Relaxed structures from a DFT study of Li on Al's site at the intrinsic stacking fault on (111) in Al (Fm-3m)

They can include metastable forms, forms that only their symmetry keeps from distorting, and reference structures, such as a clean host or a free molecule. Many lattices were held, and may come from another functional. Learned potentials proposed many of the starting structures, and made any amorphous part.

A periodic cell with the fault and a point defect at one site (131 Al and 1 Li atoms), relaxed in r2SCAN:
132
Lattice="8.4618 -4.8854 0 0 9.7708 0 0 0 25.3872" pbc="T T T"
Al 5.641 -3.256 2.28
Al 8.46 -3.256 2.28
Al 4.232 -0.815 2.281
Al 7.051 -0.814 2.28
Al 2.822 1.629 2.28
Al 5.641 1.629 2.28
Al 1.41 4.073 2.281
Al 4.231 4.071 2.28
Al 7.05 4.07 2.281
Al 0 6.513 2.28
Al 2.82 6.513 2.28
Al 1.41 8.955 2.28
Al 5.641 -1.628 4.586
Al 8.461 -1.626 4.585
Al 1.41 0.814 4.584
Al 4.233 0.814 4.585
Al 7.051 0.814 4.585
Al 2.822 3.259 4.585
Al 5.641 3.257 4.586
Al 8.461 3.255 4.585
Al 1.41 5.7 4.586
Al 4.231 5.7 4.585
Al 7.049 5.7 4.585
Al 2.822 8.14 4.585
Al 4.232 -2.442 6.895
Al 7.053 -2.443 6.897
Al 2.823 -0.001 6.898
Al 5.641 -0.001 6.895
Al 1.41 2.446 6.898
Al 4.23 2.442 6.897
Al 7.051 2.443 6.895
Al 0.001 4.886 6.895
Al 2.82 4.886 6.895
Al 5.641 4.885 6.895
Al 8.459 4.884 6.898
Al 1.41 7.329 6.897
Al 5.641 -3.257 9.195
Al 1.41 -0.807 9.204
Al 4.228 -0.813 9.2
Al 7.051 -0.814 9.195
Al 0.006 1.625 9.204
Al 2.815 1.625 9.204
Al 5.642 1.628 9.195
Al 1.41 4.068 9.2
Al 4.231 4.072 9.195
Al 7.054 4.073 9.2
Al 0 6.514 9.195
Al 2.821 6.514 9.195
Al 7.053 -4.062 11.506
Al 5.631 -1.623 11.505
Al 8.454 -1.634 11.506
Li 1.41 0.814 11.519
Al 4.23 0.823 11.506
Al 7.051 0.814 11.506
Al 2.828 3.251 11.506
Al 5.651 3.263 11.505
Al 1.41 5.688 11.505
Al 4.231 5.7 11.506
Al 0.009 8.139 11.506
Al 2.812 8.139 11.506
Al 5.637 -3.255 13.83
Al 8.457 -3.254 13.829
Al 4.228 -0.813 13.827
Al 7.048 -0.811 13.83
Al 2.825 1.631 13.829
Al 5.645 1.63 13.83
Al 1.41 4.068 13.827
Al 4.234 4.074 13.83
Al 7.054 4.073 13.827
Al -0.001 6.509 13.83
Al 2.821 6.509 13.83
Al 1.41 8.951 13.829
Al 2.822 -1.629 16.14
Al 5.641 -1.628 16.141
Al 1.41 0.814 16.148
Al 4.233 0.813 16.14
Al 7.051 0.814 16.146
Al 0 3.259 16.14
Al 2.821 3.259 16.14
Al 5.641 3.257 16.141
Al 8.46 3.256 16.14
Al 1.41 5.7 16.141
Al 4.231 5.7 16.146
Al 7.05 5.699 16.14
Al 4.233 -2.444 18.444
Al 7.05 -2.442 18.443
Al 2.825 -0.002 18.444
Al 5.643 -0.001 18.444
Al 1.41 2.447 18.444
Al 4.233 2.444 18.443
Al 7.049 2.441 18.444
Al 0 4.888 18.444
Al 2.821 4.888 18.444
Al 5.639 4.884 18.444
Al 8.458 4.883 18.444
Al 1.41 7.326 18.443
Al 5.642 -3.257 20.752
Al 8.46 -3.256 20.751
Al 4.232 -0.815 20.753
Al 7.052 -0.815 20.752
Al 2.822 1.629 20.751
Al 5.641 1.628 20.752
Al 1.41 4.073 20.753
Al 4.231 4.071 20.752
Al 7.05 4.07 20.753
Al 0 6.514 20.752
Al 2.82 6.514 20.752
Al 1.41 8.955 20.751
Al 7.051 -4.072 23.057
Al 2.821 -1.628 23.057
Al 5.642 -1.629 23.056
Al 1.41 0.814 23.057
Al 4.231 0.814 23.057
Al 7.051 0.814 23.057
Al 0 3.257 23.057
Al 2.82 3.257 23.057
Al 5.641 3.257 23.056
Al 1.41 5.7 23.056
Al 4.231 5.7 23.057
Al -0.001 8.142 23.057
Al 4.231 -2.442 25.362
Al 7.052 -2.443 25.362
Al 2.822 -0.001 25.361
Al 5.64 -0.001 25.362
Al 1.41 2.445 25.361
Al 4.231 2.443 25.362
Al 7.051 2.444 25.362
Al 0.001 4.885 25.362
Al 2.819 4.885 25.362
Al 5.642 4.884 25.362
Al 8.46 4.884 25.361
Al 1.41 7.328 25.362

A periodic cell with the fault and a point defect at one site (131 Al and 1 Li atoms), relaxed in r2SCAN:
132
Lattice="8.4618 -4.8854 0 0 9.7708 0 0 0 25.3872" pbc="T T T"
Al 5.641 -3.257 2.279
Al 8.459 -3.257 2.281
Al 4.232 -0.816 2.281
Al 7.052 -0.814 2.28
Al 2.821 1.628 2.281
Al 5.644 1.629 2.281
Al 1.409 4.073 2.281
Al 4.232 4.073 2.281
Al 7.051 4.071 2.28
Al 0 6.514 2.279
Al 2.821 6.514 2.28
Al 1.409 8.954 2.281
Al 2.821 -1.625 4.591
Al 5.643 -1.628 4.585
Al 1.408 0.813 4.589
Al 4.233 0.813 4.589
Al 7.052 0.812 4.585
Al 0.003 3.255 4.591
Al 2.821 3.26 4.589
Al 5.638 3.255 4.591
Al 8.46 3.257 4.585
Al 1.412 5.701 4.585
Al 4.229 5.701 4.585
Al 7.051 5.698 4.585
Al 4.232 -2.44 6.895
Al 7.053 -2.445 6.895
Al 2.821 0.007 6.904
Al 5.643 -0.001 6.896
Al 1.416 2.439 6.904
Al 4.225 2.439 6.904
Al 7.05 2.441 6.895
Al 0.003 4.885 6.895
Al 2.821 4.888 6.896
Al 5.639 4.885 6.895
Al 8.46 4.884 6.896
Al 1.409 7.33 6.895
Al 5.641 -3.257 9.194
Al 1.413 -0.806 9.193
Al 4.229 -0.806 9.193
Al 7.054 -0.816 9.193
Al 0.009 1.626 9.193
Li 2.821 1.628 9.193
Al 5.633 1.626 9.193
Al 1.416 4.065 9.193
Al 4.225 4.065 9.193
Al 7.049 4.07 9.193
Al 0 6.514 9.194
Al 2.821 6.517 9.193
Al 2.821 -1.627 11.505
Al 5.643 -1.631 11.505
Al 1.408 0.813 11.496
Al 4.234 0.813 11.496
Al 7.054 0.814 11.505
Al 0.001 3.256 11.505
Al 2.821 3.26 11.496
Al 5.64 3.256 11.505
Al 8.46 3.255 11.505
Al 1.409 5.703 11.505
Al 4.232 5.703 11.505
Al 7.049 5.699 11.505
Al 5.641 -3.257 13.834
Al 1.409 -0.814 13.827
Al 4.232 -0.814 13.827
Al 7.052 -0.814 13.831
Al -0.001 1.627 13.827
Al 2.821 1.628 13.834
Al 5.642 1.627 13.827
Al 1.411 4.072 13.827
Al 4.23 4.072 13.827
Al 7.051 4.071 13.831
Al 0 6.514 13.834
Al 2.821 6.514 13.831
Al 5.643 -1.629 16.146
Al 8.46 -1.628 16.144
Al 1.406 0.812 16.145
Al 4.235 0.812 16.145
Al 7.053 0.813 16.146
Al 2.821 3.262 16.145
Al 5.643 3.258 16.144
Al 8.46 3.256 16.146
Al 1.41 5.702 16.146
Al 4.231 5.702 16.146
Al 7.05 5.699 16.146
Al 2.821 8.141 16.144
Al 4.23 -2.443 18.443
Al 7.052 -2.442 18.443
Al 2.821 -0.002 18.443
Al 5.643 -0.001 18.445
Al 1.409 2.444 18.443
Al 4.232 2.444 18.443
Al 7.051 2.443 18.443
Al 0 4.885 18.443
Al 2.821 4.887 18.445
Al 5.641 4.885 18.443
Al 8.46 4.885 18.445
Al 1.411 7.328 18.443
Al 5.641 -3.257 20.753
Al 1.41 -0.814 20.753
Al 4.231 -0.814 20.753
Al 7.052 -0.815 20.752
Al 0 1.628 20.753
Al 2.821 1.628 20.753
Al 5.641 1.628 20.753
Al 1.411 4.071 20.753
Al 4.231 4.071 20.753
Al 7.051 4.071 20.752
Al 0 6.514 20.753
Al 2.821 6.515 20.752
Al 7.052 -4.072 23.057
Al 2.821 -1.628 23.057
Al 5.641 -1.628 23.057
Al 1.409 0.813 23.056
Al 4.232 0.813 23.056
Al 7.051 0.814 23.057
Al 0 3.257 23.057
Al 2.821 3.259 23.056
Al 5.641 3.257 23.057
Al 1.411 5.699 23.057
Al 4.23 5.699 23.057
Al 0 8.143 23.057
Al 4.23 -2.443 25.363
Al 7.052 -2.442 25.363
Al 2.821 -0.002 25.363
Al 5.642 -0.001 25.364
Al 1.408 2.444 25.363
Al 4.233 2.444 25.363
Al 7.051 2.443 25.363
Al 0 4.885 25.363
Al 2.821 4.887 25.364
Al 5.642 4.885 25.363
Al 8.461 4.885 25.364
Al 1.411 7.328 25.363

A periodic cell with the fault and a point defect at one site (131 Al and 1 Li atoms), relaxed in r2SCAN:
132
Lattice="8.4618 -4.8854 0 0 9.7708 0 0 0 25.3872" pbc="T T T"
Al 5.644 -3.258 2.286
Al 1.412 -0.815 2.285
Al 4.232 -0.816 2.279
Al 7.053 -0.812 2.279
Al 0 1.631 2.285
Al 2.818 1.627 2.286
Al 5.639 1.628 2.279
Al 1.409 4.073 2.279
Al 4.23 4.069 2.279
Al 7.05 4.07 2.285
Al 0 6.517 2.286
Al 2.823 6.514 2.279
Al 7.057 -4.075 4.598
Al 2.825 -1.631 4.587
Al 5.645 -1.628 4.586
Al 1.404 0.811 4.598
Al 4.229 0.811 4.586
Al 7.049 0.817 4.586
Al 0 3.262 4.587
Al 2.817 3.257 4.586
Al 5.637 3.255 4.587
Al 1.412 5.703 4.586
Al 4.232 5.696 4.586
Al 0 8.149 4.598
Al 7.056 -2.451 6.894
Al 4.231 -2.443 6.895
Li 0 0 6.887
Al 2.811 0 6.894
Al 5.641 0 6.897
Al 1.405 2.434 6.894
Al 4.23 2.442 6.895
Al 7.056 2.451 6.894
Al 0 4.886 6.895
Al 2.821 4.885 6.897
Al 5.651 4.885 6.894
Al 1.405 7.337 6.894
Al 5.641 -3.257 9.194
Al 1.404 -0.81 9.179
Al 4.229 -0.812 9.194
Al 7.05 -0.817 9.194
Al 0 1.621 9.179
Al 2.821 1.629 9.194
Al 5.644 1.628 9.194
Al 1.412 4.069 9.194
Al 4.232 4.074 9.194
Al 7.058 4.075 9.179
Al 0 6.514 9.194
Al 2.818 6.514 9.194
Al 7.05 -4.07 11.504
Al 2.816 -1.626 11.5
Al 5.641 -1.627 11.509
Al 1.412 0.815 11.504
Al 4.232 0.814 11.509
Al 7.05 0.813 11.509
Al 0 3.252 11.5
Al 2.821 3.259 11.509
Al 5.646 3.26 11.5
Al 1.412 5.699 11.509
Al 4.229 5.699 11.509
Al 0 8.141 11.504
Al 5.64 -3.256 13.833
Al 1.414 -0.816 13.832
Al 4.232 -0.815 13.833
Al 7.051 -0.813 13.833
Al 0 1.633 13.832
Al 2.822 1.629 13.833
Al 5.64 1.628 13.833
Al 1.41 4.072 13.833
Al 4.23 4.071 13.833
Al 7.048 4.069 13.832
Al 0 6.512 13.833
Al 2.821 6.513 13.833
Al 7.05 -4.07 16.143
Al 2.821 -1.629 16.145
Al 5.641 -1.629 16.144
Al 1.412 0.815 16.143
Al 4.231 0.815 16.144
Al 7.052 0.814 16.144
Al 0 3.258 16.145
Al 2.821 3.257 16.144
Al 5.641 3.257 16.145
Al 1.41 5.699 16.144
Al 4.231 5.7 16.144
Al 0 8.14 16.143
Al 4.231 -2.443 18.442
Al 7.052 -2.442 18.443
Al 0 0 18.443
Al 2.821 0 18.443
Al 5.641 0 18.444
Al 1.41 2.443 18.443
Al 4.231 2.442 18.442
Al 7.051 2.443 18.443
Al 0 4.886 18.442
Al 2.821 4.885 18.444
Al 5.641 4.885 18.443
Al 1.411 7.328 18.443
Al 5.642 -3.257 20.752
Al 1.412 -0.815 20.751
Al 4.23 -0.814 20.752
Al 7.052 -0.815 20.752
Al 0 1.63 20.751
Al 2.82 1.628 20.752
Al 5.642 1.629 20.752
Al 1.41 4.07 20.752
Al 4.232 4.071 20.752
Al 7.05 4.07 20.751
Al 0 6.514 20.752
Al 2.82 6.515 20.752
Al 7.049 -4.07 23.057
Al 2.822 -1.629 23.059
Al 5.641 -1.629 23.057
Al 1.413 0.816 23.057
Al 4.23 0.814 23.057
Al 7.052 0.814 23.057
Al 0 3.259 23.059
Al 2.821 3.256 23.057
Al 5.64 3.256 23.059
Al 1.41 5.7 23.057
Al 4.231 5.7 23.057
Al 0 8.14 23.057
Al 4.231 -2.443 25.362
Al 7.05 -2.441 25.363
Al 0 0 25.363
Al 2.823 0 25.363
Al 5.641 0 25.36
Al 1.412 2.444 25.363
Al 4.23 2.442 25.362
Al 7.051 2.44 25.363
Al 0 4.886 25.362
Al 2.821 4.885 25.36
Al 5.639 4.886 25.363
Al 1.411 7.326 25.363

A periodic cell with the fault and a point defect at one site (131 Al and 1 Li atoms), relaxed in r2SCAN:
132
Lattice="8.4618 -4.8854 0 0 9.7708 0 0 0 25.3872" pbc="T T T"
Al 5.641 -3.257 2.281
Al 1.415 -0.806 2.281
Al 4.226 -0.806 2.281
Al 7.052 -0.814 2.281
Al 0.01 1.629 2.281
Li 2.821 1.628 2.281
Al 5.631 1.629 2.281
Al 1.415 4.063 2.281
Al 4.226 4.063 2.281
Al 7.051 4.071 2.281
Al 0 6.514 2.281
Al 2.821 6.514 2.281
Al 7.052 -4.069 4.586
Al 5.639 -1.629 4.586
Al 8.46 -1.627 4.585
Al 1.415 0.817 4.574
Al 4.226 0.817 4.574
Al 7.051 0.816 4.586
Al 2.821 3.251 4.574
Al 5.643 3.258 4.585
Al 1.409 5.698 4.586
Al 4.232 5.698 4.586
Al 0.002 8.142 4.586
Al 2.821 8.14 4.585
Al 7.051 -2.441 6.896
Al 0.003 0.002 6.891
Al 2.821 -0.003 6.891
Al 5.639 0.002 6.891
Al 8.46 0 6.896
Al 1.408 2.444 6.891
Al 4.233 2.444 6.891
Al 7.052 2.445 6.896
Al 2.821 4.882 6.891
Al 5.643 4.885 6.896
Al 1.412 7.326 6.896
Al 4.23 7.326 6.896
Al 5.641 -3.257 9.195
Al 8.459 -3.258 9.194
Al 4.233 -0.816 9.194
Al 7.052 -0.814 9.194
Al 2.821 1.628 9.194
Al 5.644 1.628 9.194
Al 1.409 4.074 9.194
Al 4.232 4.074 9.194
Al 7.051 4.071 9.194
Al 0 6.514 9.195
Al 2.821 6.514 9.194
Al 1.408 8.954 9.194
Al 7.051 -4.072 11.506
Al 5.642 -1.628 11.506
Al 8.461 -1.628 11.505
Al 1.407 0.812 11.505
Al 4.234 0.812 11.505
Al 7.052 0.813 11.506
Al 2.821 3.26 11.505
Al 5.642 3.257 11.505
Al 1.411 5.7 11.506
Al 4.23 5.7 11.506
Al -0.001 8.142 11.506
Al 2.821 8.141 11.505
Al 5.641 -3.257 13.831
Al 1.411 -0.814 13.831
Al 4.231 -0.814 13.831
Al 7.052 -0.814 13.83
Al 0 1.629 13.831
Al 2.821 1.628 13.832
Al 5.641 1.629 13.831
Al 1.41 4.071 13.831
Al 4.231 4.071 13.831
Al 7.051 4.071 13.83
Al 0 6.514 13.831
Al 2.821 6.514 13.83
Al 7.052 -4.071 16.145
Al 2.821 -1.628 16.144
Al 5.641 -1.628 16.145
Al 1.409 0.814 16.143
Al 4.232 0.814 16.143
Al 7.051 0.814 16.145
Al 0 3.257 16.144
Al 2.821 3.258 16.143
Al 5.641 3.257 16.144
Al 1.411 5.699 16.145
Al 4.23 5.699 16.145
Al 0 8.143 16.145
Al 4.23 -2.443 18.444
Al 7.052 -2.442 18.444
Al 2.821 -0.003 18.444
Al 5.643 -0.001 18.445
Al 1.408 2.444 18.444
Al 4.233 2.444 18.444
Al 7.051 2.443 18.444
Al 0 4.885 18.444
Al 2.821 4.887 18.445
Al 5.641 4.885 18.444
Al 8.46 4.884 18.445
Al 1.411 7.328 18.444
Al 5.641 -3.257 20.751
Al 8.459 -3.257 20.753
Al 4.232 -0.817 20.753
Al 7.052 -0.815 20.752
Al 2.821 1.628 20.753
Al 5.644 1.629 20.753
Al 1.408 4.074 20.753
Al 4.233 4.074 20.753
Al 7.051 4.071 20.752
Al 0 6.514 20.751
Al 2.821 6.515 20.752
Al 1.409 8.954 20.753
Al 2.821 -1.625 23.062
Al 5.643 -1.628 23.056
Al 1.408 0.813 23.061
Al 4.233 0.813 23.061
Al 7.052 0.812 23.056
Al 0.003 3.255 23.062
Al 2.821 3.259 23.061
Al 5.638 3.255 23.062
Al 8.46 3.257 23.056
Al 1.412 5.701 23.056
Al 4.23 5.701 23.056
Al 7.051 5.698 23.056
Al 4.232 -2.441 25.362
Al 7.052 -2.445 25.362
Al 2.821 0.006 25.374
Al 5.643 -0.001 25.363
Al 1.415 2.44 25.374
Al 4.226 2.44 25.374
Al 7.051 2.441 25.362
Al 0.002 4.886 25.362
Al 2.821 4.888 25.363
Al 5.639 4.886 25.362
Al 8.46 4.884 25.363
Al 1.409 7.33 25.362

A periodic cell with the fault and a point defect at one site (131 Al and 1 Li atoms), relaxed in r2SCAN:
132
Lattice="8.4618 -4.8854 0 0 9.7708 0 0 0 25.3872" pbc="T T T"
Al 5.639 -3.256 2.28
Al 1.405 -0.811 2.27
Al 4.23 -0.812 2.282
Al 7.05 -0.816 2.282
Al 0 1.623 2.27
Al 2.823 1.63 2.28
Al 5.643 1.628 2.282
Al 1.412 4.069 2.282
Al 4.232 4.073 2.282
Al 7.056 4.074 2.27
Al 0 6.511 2.28
Al 2.819 6.514 2.282
Al 7.049 -4.07 4.582
Al 2.818 -1.627 4.581
Al 5.639 -1.629 4.586
Al 1.412 0.815 4.582
Al 4.232 0.816 4.586
Al 7.053 0.813 4.586
Al 0 3.254 4.581
Al 2.823 3.256 4.586
Al 5.644 3.259 4.581
Al 1.409 5.698 4.586
Al 4.23 5.702 4.586
Al 0 8.14 4.582
Al 4.23 -2.442 6.895
Al 7.051 -2.44 6.894
Al 0 0 6.895
Al 2.823 -0.001 6.894
Al 5.641 0 6.896
Al 1.411 2.445 6.894
Al 4.231 2.443 6.895
Al 7.05 2.441 6.894
Al 0 4.885 6.895
Al 2.821 4.885 6.896
Al 5.638 4.885 6.894
Al 1.412 7.326 6.894
Al 5.64 -3.256 9.192
Al 1.413 -0.816 9.193
Al 4.231 -0.814 9.194
Al 7.052 -0.814 9.194
Al 0 1.632 9.193
Al 2.822 1.629 9.192
Al 5.641 1.629 9.194
Al 1.41 4.071 9.194
Al 4.231 4.071 9.194
Al 7.049 4.07 9.193
Al 0 6.512 9.192
Al 2.821 6.514 9.194
Al 7.051 -4.071 11.506
Al 2.82 -1.628 11.506
Al 5.642 -1.629 11.506
Al 1.411 0.815 11.506
Al 4.23 0.814 11.506
Al 7.051 0.815 11.506
Al 0 3.256 11.506
Al 2.82 3.257 11.506
Al 5.642 3.257 11.506
Al 1.411 5.7 11.506
Al 4.231 5.699 11.506
Al 0 8.141 11.506
Al 5.642 -3.257 13.832
Al 1.411 -0.815 13.832
Al 4.23 -0.814 13.832
Al 7.051 -0.815 13.832
Al 0 1.63 13.832
Al 2.82 1.628 13.832
Al 5.642 1.629 13.832
Al 1.411 4.07 13.832
Al 4.231 4.072 13.832
Al 7.051 4.071 13.832
Al 0 6.515 13.832
Al 2.82 6.514 13.832
Al 7.049 -4.07 16.145
Al 2.822 -1.629 16.146
Al 5.641 -1.629 16.144
Al 1.413 0.816 16.145
Al 4.231 0.814 16.144
Al 7.052 0.814 16.144
Al 0 3.258 16.146
Al 2.821 3.257 16.144
Al 5.64 3.256 16.146
Al 1.41 5.7 16.144
Al 4.231 5.7 16.144
Al 0 8.139 16.145
Al 4.231 -2.443 18.443
Al 7.05 -2.441 18.444
Al 0 0 18.443
Al 2.823 0.001 18.444
Al 5.641 0 18.442
Al 1.412 2.445 18.444
Al 4.23 2.442 18.443
Al 7.051 2.44 18.444
Al 0 4.886 18.443
Al 2.821 4.885 18.442
Al 5.638 4.886 18.444
Al 1.411 7.325 18.444
Al 5.644 -3.259 20.757
Al 1.412 -0.815 20.756
Al 4.232 -0.816 20.752
Al 7.053 -0.813 20.752
Al 0 1.631 20.756
Al 2.818 1.627 20.757
Al 5.639 1.629 20.752
Al 1.409 4.073 20.752
Al 4.23 4.069 20.752
Al 7.049 4.07 20.756
Al 0 6.517 20.757
Al 2.823 6.514 20.752
Al 7.056 -4.074 23.068
Al 2.823 -1.63 23.057
Al 5.643 -1.628 23.056
Al 1.405 0.811 23.068
Al 4.23 0.812 23.056
Al 7.05 0.816 23.056
Al 0 3.259 23.057
Al 2.819 3.257 23.056
Al 5.639 3.256 23.057
Al 1.412 5.701 23.056
Al 4.232 5.698 23.056
Al 0 8.148 23.068
Al 7.057 -2.452 25.363
Al 4.231 -2.443 25.363
Li 0 0 25.363
Al 2.81 0 25.363
Al 5.641 0 25.363
Al 1.405 2.434 25.363
Al 4.231 2.443 25.363
Al 7.057 2.452 25.363
Al 0 4.885 25.363
Al 2.821 4.885 25.363
Al 5.651 4.885 25.363
Al 1.405 7.337 25.363
